Relaxed structures: R-3m BaTiF6(01-12) on I23 Bi12GeO20(110)

2 cells of BaTiF6(01-12) on 1 of Bi12GeO20(110), with [2-201] along [1-1-1]; the film is strained by +3.8% and −2.7% in the plane and −1.1% along its normal. The learned potential PET-MAD placed the film on the substrate, for up to three pairs of terminations. DFT then relaxed up to 6 Å on each side of the interface, with the rest of the substrate held and the rest of the film rigid, and the same atoms of each slab alone.

The strained slab of R-3m BaTiF6(01-12) alone (12 Ba, 72 F and 12 Ti atoms), relaxed in r2SCAN+rVV10:
96
Lattice="8.7578 0 0 -2.9193 8.257 0 0 0 32" pbc="T T F"
F 0.608 3.363 6.568
F 3.527 7.488 6.57
F 3.015 3.914 7.611
F -2.823 8.041 7.61
F 6.638 1.589 7.767
F 0.799 5.719 7.769
Ti 1.233 3.948 8.137
Ti 4.152 8.076 8.138
Ba 5.633 3.995 8.469
Ba -0.206 8.123 8.468
F 1.4 2.127 8.78
F 4.32 6.256 8.783
F -0.53 3.763 8.941
F 2.39 7.893 8.942
F 4.011 1.991 9.622
F -1.826 6.12 9.621
F 7.622 0.291 9.906
F 1.782 4.417 9.907
F 6.271 2.523 10.701
F 0.434 6.652 10.702
F 1.48 0.096 10.881
F 4.398 4.224 10.881
Ba 0.167 2.436 11.27
Ba 3.087 6.565 11.271
Ti 4.533 2.414 11.387
Ti -1.304 6.542 11.387
F 4.648 0.611 11.844
F -1.19 4.74 11.843
F 2.793 2.342 12.044
F 5.713 6.471 12.043
F 7.26 0.463 12.745
F 1.422 4.592 12.745
F 5.116 2.86 13.079
F -0.723 6.989 13.079
F 0.824 0.958 13.755
F 3.743 5.086 13.755
F 7.745 2.713 13.928
F 1.906 6.842 13.928
Ba 3.47 0.918 14.458
Ti 7.849 0.916 14.457
Ti 2.01 5.045 14.457
Ba 6.389 5.047 14.458
F 2.107 3.247 14.988
F 5.026 7.376 14.988
F 6.118 0.879 15.159
F 0.28 5.007 15.159
F 4.744 3.097 15.835
F -1.095 7.225 15.835
F -0.32 1.365 16.169
F 2.599 5.494 16.169
F 7.065 3.591 16.845
F 1.227 7.72 16.845
F 2.309 1.219 17.018
F 5.228 5.347 17.018
Ti 5.332 3.55 17.547
Ba 0.954 3.552 17.548
Ti -0.506 7.678 17.547
Ba 3.873 7.681 17.548
F 5.429 1.753 18.078
F -0.41 5.881 18.078
F 3.602 3.512 18.249
F -2.237 7.641 18.249
F 8.066 1.602 18.925
F 2.227 5.731 18.925
F 5.921 3.999 19.259
F 0.083 8.128 19.259
F 1.633 2.126 19.954
F 4.553 6.255 19.954
F -0.223 3.858 20.16
F 2.696 7.987 20.16
Ti -0.106 2.055 20.614
Ti 2.813 6.184 20.614
Ba 4.257 2.03 20.746
Ba -1.581 6.159 20.746
F 0.032 0.245 21.123
F 2.951 4.373 21.123
F 6.917 1.956 21.307
F 1.079 6.085 21.307
F 2.647 0.043 22.14
F 5.567 4.172 22.14
F 0.432 2.481 22.373
F 3.352 6.61 22.373
F 4.963 0.706 23.093
F -0.875 4.834 23.093
F 3.023 2.34 23.26
F 5.942 6.468 23.26
Ba 7.563 0.482 23.546
Ba 1.725 4.61 23.546
Ti 3.205 0.522 23.902
Ti 6.124 4.65 23.902
F 6.567 2.882 24.276
F 0.729 7.011 24.276
F 1.427 0.554 24.441
F 4.346 4.682 24.441
F 3.833 1.105 25.467
F 6.752 5.233 25.467
